Relaxed surfaces of Cr2B (I4/mcm)

Miller indices refer to the conventional cell with roughly a = 5.2 Å, c = 4.3 Å. A slab's termination, or an adsorbate's site, needn't be the most stable one. Unless it was free, the lattice is the bulk crystal's, which may come from another functional.

A (211) slab (8 B and 16 Cr atoms), relaxed in RPBE:
24
Lattice="4.2383 0 0 -0.9642 6.6519 0 0 0 21.4023" pbc="T T F"
B 1.685 4.369 7.279
Cr 0.544 0.883 7.539
Cr -0.459 4.818 7.675
Cr 2.79 2.505 7.766
B 0.706 3.025 7.768
Cr 1.685 6.374 7.952
B 3.596 1.13 9.312
Cr 1.635 4.302 9.429
Cr 1.492 1.621 9.587
Cr -0.465 5.957 9.674
Cr 3.767 3.248 9.924
B 1.669 6.413 10.132
B 0.514 4.705 11.27
Cr 3.619 1.218 11.479
Cr 2.648 5.161 11.729
Cr 1.655 2.846 11.815
Cr 1.512 0.165 11.973
B -0.449 3.336 12.09
Cr 0.497 4.744 13.45
B 2.441 1.442 13.634
Cr 0.357 1.961 13.637
Cr 2.641 6.3 13.728
Cr 2.603 3.583 13.864
B 1.462 0.098 14.123

A (211) slab with N added as an adsorbate (16 B, 32 Cr and 1 N atoms), relaxed in RPBE with the first 24 atoms held:
49
Lattice="3.2741 6.6519 0 -5.2025 6.6519 0 0 0 21.4023" pbc="T T F"
B -2.553 4.369 6.029
B 1.685 4.369 6.029
Cr -4.658 7.535 6.289
Cr -0.42 7.535 6.289
Cr -0.459 4.818 6.425
Cr -1.423 11.47 6.425
Cr -1.449 2.505 6.516
B 0.706 3.025 6.518
Cr -2.413 9.157 6.516
B -0.259 9.677 6.518
Cr -2.553 6.374 6.702
Cr 1.685 6.374 6.702
B -0.643 1.13 8.062
B -1.607 7.782 8.062
Cr -2.604 4.302 8.179
Cr 1.635 4.302 8.179
Cr -3.71 8.273 8.337
Cr 0.528 8.273 8.337
Cr -0.465 5.957 8.424
Cr -1.429 12.609 8.424
Cr -0.472 3.248 8.674
Cr -1.436 9.9 8.674
B -2.57 6.413 8.882
B 1.669 6.413 8.882
B 0.508 4.71 10.025
B -0.458 11.346 10.033
Cr -0.617 1.221 10.206
Cr -1.579 7.88 10.218
Cr -1.602 5.157 10.482
Cr -3.555 9.487 10.541
Cr -2.556 11.812 10.492
Cr 0.677 9.51 10.566
Cr -3.694 6.801 10.71
Cr 0.546 6.838 10.703
B -0.468 3.327 10.848
B -1.441 9.994 10.876
Cr 0.496 4.826 12.219
Cr -0.456 11.373 12.221
B -2.728 8.082 12.269
B 1.514 8.14 12.286
Cr 2.648 6.302 12.448
Cr -0.584 8.67 12.392
Cr 0.401 1.95 12.468
Cr -1.585 6.304 12.454
Cr -1.521 3.595 12.725
Cr -2.701 10.206 12.685
B -3.722 6.729 12.836
B 0.5 6.83 12.84
N 0.476 3.46 13.467

A (211) slab with N added as an adsorbate (16 B, 32 Cr and 1 N atoms), relaxed in RPBE with the first 24 atoms held:
49
Lattice="3.2741 6.6519 0 -5.2025 6.6519 0 0 0 21.4023" pbc="T T F"
B -2.553 4.369 6.029
B 1.685 4.369 6.029
Cr -4.658 7.535 6.289
Cr -0.42 7.535 6.289
Cr -0.459 4.818 6.425
Cr -1.423 11.47 6.425
Cr -1.449 2.505 6.516
B 0.706 3.025 6.518
Cr -2.413 9.157 6.516
B -0.259 9.677 6.518
Cr -2.553 6.374 6.702
Cr 1.685 6.374 6.702
B -0.643 1.13 8.062
B -1.607 7.782 8.062
Cr -2.604 4.302 8.179
Cr 1.635 4.302 8.179
Cr -3.71 8.273 8.337
Cr 0.528 8.273 8.337
Cr -0.465 5.957 8.424
Cr -1.429 12.609 8.424
Cr -0.472 3.248 8.674
Cr -1.436 9.9 8.674
B -2.57 6.413 8.882
B 1.669 6.413 8.882
B 0.509 4.698 10.036
B -0.45 11.358 9.999
Cr -0.619 1.222 10.246
Cr -1.578 7.874 10.228
Cr -1.6 5.165 10.465
Cr -3.561 9.496 10.538
Cr -2.551 11.795 10.487
Cr 0.695 9.492 10.551
Cr -3.697 6.825 10.715
Cr 0.556 6.79 10.735
B -0.447 3.355 10.85
B -1.41 9.983 10.827
Cr -3.659 4.727 12.146
Cr 0.449 4.77 12.248
Cr 0.378 1.952 12.358
B -2.736 8.094 12.363
B 1.497 8.086 12.388
Cr -0.596 8.643 12.388
Cr -1.605 6.296 12.477
Cr -1.66 3.587 12.615
Cr 2.644 6.273 12.581
Cr -2.539 10.22 12.674
B -3.738 6.759 12.849
B 0.397 6.847 12.855
N 1.899 4.899 13.548

A (211) slab with O added as an adsorbate (16 B, 32 Cr and 1 O atoms), relaxed in RPBE with the first 24 atoms held:
49
Lattice="3.2741 6.6519 0 -5.2025 6.6519 0 0 0 21.4023" pbc="T T F"
B -2.553 4.369 6.029
B 1.685 4.369 6.029
Cr -4.658 7.535 6.289
Cr -0.42 7.535 6.289
Cr -0.459 4.818 6.425
Cr -1.423 11.47 6.425
Cr -1.449 2.505 6.516
B 0.706 3.025 6.518
Cr -2.413 9.157 6.516
B -0.259 9.677 6.518
Cr -2.553 6.374 6.702
Cr 1.685 6.374 6.702
B -0.643 1.13 8.062
B -1.607 7.782 8.062
Cr -2.604 4.302 8.179
Cr 1.635 4.302 8.179
Cr -3.71 8.273 8.337
Cr 0.528 8.273 8.337
Cr -0.465 5.957 8.424
Cr -1.429 12.609 8.424
Cr -0.472 3.248 8.674
Cr -1.436 9.9 8.674
B -2.57 6.413 8.882
B 1.669 6.413 8.882
B 0.507 4.707 10.029
B -0.458 11.35 10.029
Cr -0.621 1.218 10.211
Cr -1.587 7.877 10.221
Cr -1.597 5.154 10.487
Cr -2.561 11.81 10.486
Cr -3.556 9.487 10.557
Cr 0.679 9.508 10.554
Cr -3.694 6.801 10.715
Cr 0.541 6.83 10.704
B -0.466 3.324 10.848
B -1.435 9.991 10.856
Cr 0.505 4.796 12.215
Cr -0.482 11.385 12.215
B -2.739 8.096 12.301
B 1.499 8.136 12.268
Cr -1.589 6.313 12.448
Cr 2.649 6.328 12.447
Cr -0.591 8.655 12.378
Cr 0.388 1.964 12.463
Cr -1.555 3.593 12.698
Cr -2.596 10.235 12.675
B -3.727 6.749 12.845
B 0.506 6.807 12.84
O 0.285 3.47 13.582

A (211) slab (16 B and 32 Cr atoms), relaxed in RPBE with the first 24 atoms held:
48
Lattice="3.2741 6.6519 0 -5.2025 6.6519 0 0 0 21.4023" pbc="T T F"
B -2.553 4.369 6.029
B 1.685 4.369 6.029
Cr -4.658 7.535 6.289
Cr -0.42 7.535 6.289
Cr -0.459 4.818 6.425
Cr -1.423 11.47 6.425
Cr -1.449 2.505 6.516
B 0.706 3.025 6.518
Cr -2.413 9.157 6.516
B -0.259 9.677 6.518
Cr -2.553 6.374 6.702
Cr 1.685 6.374 6.702
B -0.643 1.13 8.062
B -1.607 7.782 8.062
Cr -2.604 4.302 8.179
Cr 1.635 4.302 8.179
Cr -3.71 8.273 8.337
Cr 0.528 8.273 8.337
Cr -0.465 5.957 8.424
Cr -1.429 12.609 8.424
Cr -0.472 3.248 8.674
Cr -1.436 9.9 8.674
B -2.57 6.413 8.882
B 1.669 6.413 8.882
B 0.515 4.706 10.02
B -0.449 11.358 10.02
Cr -0.62 1.219 10.228
Cr -1.584 7.871 10.228
Cr -1.59 5.162 10.478
Cr -2.554 11.814 10.478
Cr -3.547 9.499 10.564
Cr 0.691 9.499 10.564
Cr -3.689 6.817 10.723
Cr 0.549 6.817 10.723
B -0.449 3.336 10.841
B -1.413 9.988 10.84
Cr 0.498 4.745 12.2
Cr -0.466 11.396 12.2
Cr 0.358 1.96 12.386
B -2.761 8.095 12.383
B 1.478 8.095 12.384
Cr -0.606 8.612 12.386
Cr -1.597 6.302 12.478
Cr 2.642 6.302 12.478
Cr -1.635 3.584 12.614
Cr -2.6 10.236 12.614
B -3.739 6.75 12.874
B 0.499 6.75 12.874

A (101) slab (6 B and 12 Cr atoms), relaxed in RPBE:
18
Lattice="4.2383 0 0 -1.0914 4.0954 0 0 0 23.0974" pbc="T T F"
Cr 2.794 2.362 7.305
B 0.662 2.756 7.484
Cr 0.607 0.606 7.743
Cr 2.742 0.123 8.756
B 1.583 2.027 9.027
Cr -0.513 2.531 9.349
Cr 0.633 0.621 10.428
B 2.767 1.123 10.778
Cr 1.655 3.045 10.986
Cr -0.436 2.532 12.112
B 3.781 0.359 12.319
Cr 1.677 0.861 12.67
Cr 1.731 3.047 13.748
B -0.365 3.55 14.07
Cr 3.806 1.359 14.341
Cr 1.703 0.876 15.355
B 0.556 2.821 15.614
Cr 2.663 3.215 15.793

A (101) slab with N added as an adsorbate (12 B, 24 Cr and 1 N atoms), relaxed in RPBE with the first 22 atoms held:
37
Lattice="3.1469 4.0954 0 -5.3297 4.0954 0 0 0 23.0974" pbc="T T F"
Cr -1.445 2.362 6.055
Cr -2.536 6.457 6.055
B -3.576 2.756 6.234
B 0.662 2.756 6.234
Cr -4.722 4.701 6.493
Cr -0.484 4.701 6.493
Cr -2.588 4.218 7.506
Cr 1.651 4.218 7.506
B -3.746 6.123 7.777
B 0.492 6.123 7.777
Cr -0.513 2.531 8.099
Cr -1.604 6.626 8.099
Cr -4.697 4.716 9.178
Cr -0.459 4.716 9.178
B -2.562 5.218 9.528
B 1.676 5.218 9.528
Cr -2.583 3.045 9.736
Cr 1.655 3.045 9.736
Cr -0.436 2.532 10.862
Cr -1.528 6.627 10.862
B -0.458 0.359 11.069
B -1.549 4.454 11.069
Cr -3.645 4.96 11.424
Cr 0.586 4.954 11.431
Cr -2.508 3.032 12.542
Cr 1.727 3.046 12.509
B -0.356 3.53 12.822
B -4.606 3.592 12.806
Cr -1.527 5.478 12.979
Cr -0.441 1.35 13.129
Cr -3.562 4.925 14.202
Cr 0.578 4.937 14.172
B 0.562 2.794 14.356
Cr -2.645 7.307 14.539
Cr -1.566 3.423 14.574
B -0.517 6.806 14.629
N -1.378 5.589 14.94

A (101) slab with N added as an adsorbate (12 B, 24 Cr and 1 N atoms), relaxed in RPBE with the first 22 atoms held:
37
Lattice="3.1469 4.0954 0 -5.3297 4.0954 0 0 0 23.0974" pbc="T T F"
Cr -1.445 2.362 6.055
Cr -2.536 6.457 6.055
B -3.576 2.756 6.234
B 0.662 2.756 6.234
Cr -4.722 4.701 6.493
Cr -0.484 4.701 6.493
Cr -2.588 4.218 7.506
Cr 1.651 4.218 7.506
B -3.746 6.123 7.777
B 0.492 6.123 7.777
Cr -0.513 2.531 8.099
Cr -1.604 6.626 8.099
Cr -4.697 4.716 9.178
Cr -0.459 4.716 9.178
B -2.562 5.218 9.528
B 1.676 5.218 9.528
Cr -2.583 3.045 9.736
Cr 1.655 3.045 9.736
Cr -0.436 2.532 10.862
Cr -1.528 6.627 10.862
B -0.458 0.359 11.069
B -1.549 4.454 11.069
Cr -3.654 4.945 11.421
Cr 0.587 4.949 11.426
Cr 1.74 3.037 12.439
Cr -2.511 3.024 12.502
B -0.384 3.517 12.831
B -1.451 7.604 12.866
Cr -0.387 1.348 13.06
Cr -1.578 5.425 13.114
Cr -3.544 4.971 14.117
B 0.685 2.836 14.241
Cr 0.546 4.927 14.174
B -0.509 6.9 14.36
Cr -1.461 2.994 14.638
Cr -2.649 7.565 14.641
N -0.968 1.165 15.05

A (101) slab with N added as an adsorbate (12 B, 24 Cr and 1 N atoms), relaxed in RPBE with the first 22 atoms held:
37
Lattice="3.1469 4.0954 0 -5.3297 4.0954 0 0 0 23.0974" pbc="T T F"
Cr -1.445 2.362 6.055
Cr -2.536 6.457 6.055
B -3.576 2.756 6.234
B 0.662 2.756 6.234
Cr -4.722 4.701 6.493
Cr -0.484 4.701 6.493
Cr -2.588 4.218 7.506
Cr 1.651 4.218 7.506
B -3.746 6.123 7.777
B 0.492 6.123 7.777
Cr -0.513 2.531 8.099
Cr -1.604 6.626 8.099
Cr -4.697 4.716 9.178
Cr -0.459 4.716 9.178
B -2.562 5.218 9.528
B 1.676 5.218 9.528
Cr -2.583 3.045 9.736
Cr 1.655 3.045 9.736
Cr -0.436 2.532 10.862
Cr -1.528 6.627 10.862
B -0.458 0.359 11.069
B -1.549 4.454 11.069
Cr -3.649 4.954 11.418
Cr 0.589 4.971 11.406
Cr -2.524 3.038 12.464
Cr 1.716 3.055 12.535
B -0.426 3.596 12.723
B -4.624 3.553 12.837
Cr -0.441 1.38 13.124
Cr -1.514 5.47 13.064
Cr -3.536 4.904 14.069
Cr 0.583 4.985 14.169
B -3.654 2.818 14.326
Cr -1.441 3.288 14.571
Cr -2.745 7.306 14.583
B 0.592 2.353 14.756
N 0.491 3.611 15.415

A (101) slab with O added as an adsorbate (12 B, 24 Cr and 1 O atoms), relaxed in RPBE with the first 22 atoms held:
37
Lattice="3.1469 4.0954 0 -5.3297 4.0954 0 0 0 23.0974" pbc="T T F"
Cr -1.445 2.362 6.055
Cr -2.536 6.457 6.055
B -3.576 2.756 6.234
B 0.662 2.756 6.234
Cr -4.722 4.701 6.493
Cr -0.484 4.701 6.493
Cr -2.588 4.218 7.506
Cr 1.651 4.218 7.506
B -3.746 6.123 7.777
B 0.492 6.123 7.777
Cr -0.513 2.531 8.099
Cr -1.604 6.626 8.099
Cr -4.697 4.716 9.178
Cr -0.459 4.716 9.178
B -2.562 5.218 9.528
B 1.676 5.218 9.528
Cr -2.583 3.045 9.736
Cr 1.655 3.045 9.736
Cr -0.436 2.532 10.862
Cr -1.528 6.627 10.862
B -0.458 0.359 11.069
B -1.549 4.454 11.069
Cr -3.659 4.98 11.413
Cr 0.594 4.972 11.407
Cr -2.54 3.048 12.465
Cr 1.707 3.052 12.566
B -0.438 3.605 12.7
B -4.625 3.576 12.804
Cr -0.429 1.395 13.123
Cr -1.542 5.46 13.072
Cr 0.59 4.949 14.069
Cr -3.627 4.938 14.167
B -3.66 2.821 14.311
Cr -1.545 3.236 14.483
Cr -2.591 7.223 14.608
B 0.553 2.761 14.675
O 1.454 2.159 15.638

A (101) slab with O added as an adsorbate (12 B, 24 Cr and 1 O atoms), relaxed in RPBE with the first 22 atoms held:
37
Lattice="3.1469 4.0954 0 -5.3297 4.0954 0 0 0 23.0974" pbc="T T F"
Cr -1.445 2.362 6.055
Cr -2.536 6.457 6.055
B -3.576 2.756 6.234
B 0.662 2.756 6.234
Cr -4.722 4.701 6.493
Cr -0.484 4.701 6.493
Cr -2.588 4.218 7.506
Cr 1.651 4.218 7.506
B -3.746 6.123 7.777
B 0.492 6.123 7.777
Cr -0.513 2.531 8.099
Cr -1.604 6.626 8.099
Cr -4.697 4.716 9.178
Cr -0.459 4.716 9.178
B -2.562 5.218 9.528
B 1.676 5.218 9.528
Cr -2.583 3.045 9.736
Cr 1.655 3.045 9.736
Cr -0.436 2.532 10.862
Cr -1.528 6.627 10.862
B -0.458 0.359 11.069
B -1.549 4.454 11.069
Cr -3.647 4.964 11.417
Cr 0.584 4.972 11.414
Cr 1.713 3.043 12.445
Cr -2.532 3.057 12.557
B -4.652 3.578 12.769
B -0.377 3.578 12.795
Cr -0.416 1.381 13.051
Cr -1.544 5.476 13.115
Cr 0.658 4.961 14.074
Cr -3.652 5.002 14.154
B 0.6 2.846 14.314
Cr -1.484 3.139 14.557
B -0.469 6.72 14.592
Cr -2.644 7.366 14.569
O -4.095 3.589 15.528

A (101) slab with O added as an adsorbate (12 B, 24 Cr and 1 O atoms), relaxed in RPBE with the first 22 atoms held:
37
Lattice="3.1469 4.0954 0 -5.3297 4.0954 0 0 0 23.0974" pbc="T T F"
Cr -1.445 2.362 6.055
Cr -2.536 6.457 6.055
B -3.576 2.756 6.234
B 0.662 2.756 6.234
Cr -4.722 4.701 6.493
Cr -0.484 4.701 6.493
Cr -2.588 4.218 7.506
Cr 1.651 4.218 7.506
B -3.746 6.123 7.777
B 0.492 6.123 7.777
Cr -0.513 2.531 8.099
Cr -1.604 6.626 8.099
Cr -4.697 4.716 9.178
Cr -0.459 4.716 9.178
B -2.562 5.218 9.528
B 1.676 5.218 9.528
Cr -2.583 3.045 9.736
Cr 1.655 3.045 9.736
Cr -0.436 2.532 10.862
Cr -1.528 6.627 10.862
B -0.458 0.359 11.069
B -1.549 4.454 11.069
Cr 0.59 4.946 11.421
Cr -3.649 4.951 11.438
Cr 1.719 3.025 12.515
Cr -2.508 3.063 12.45
B -0.373 3.518 12.894
B -1.5 7.633 12.872
Cr -1.454 5.461 12.992
Cr -0.479 1.34 13.109
Cr -3.634 4.948 14.136
Cr 0.695 4.988 14.131
B -3.56 2.792 14.227
B 0.544 2.839 14.342
Cr -1.606 3.614 14.699
Cr -2.509 6.887 14.72
O -2.397 5.143 15.603
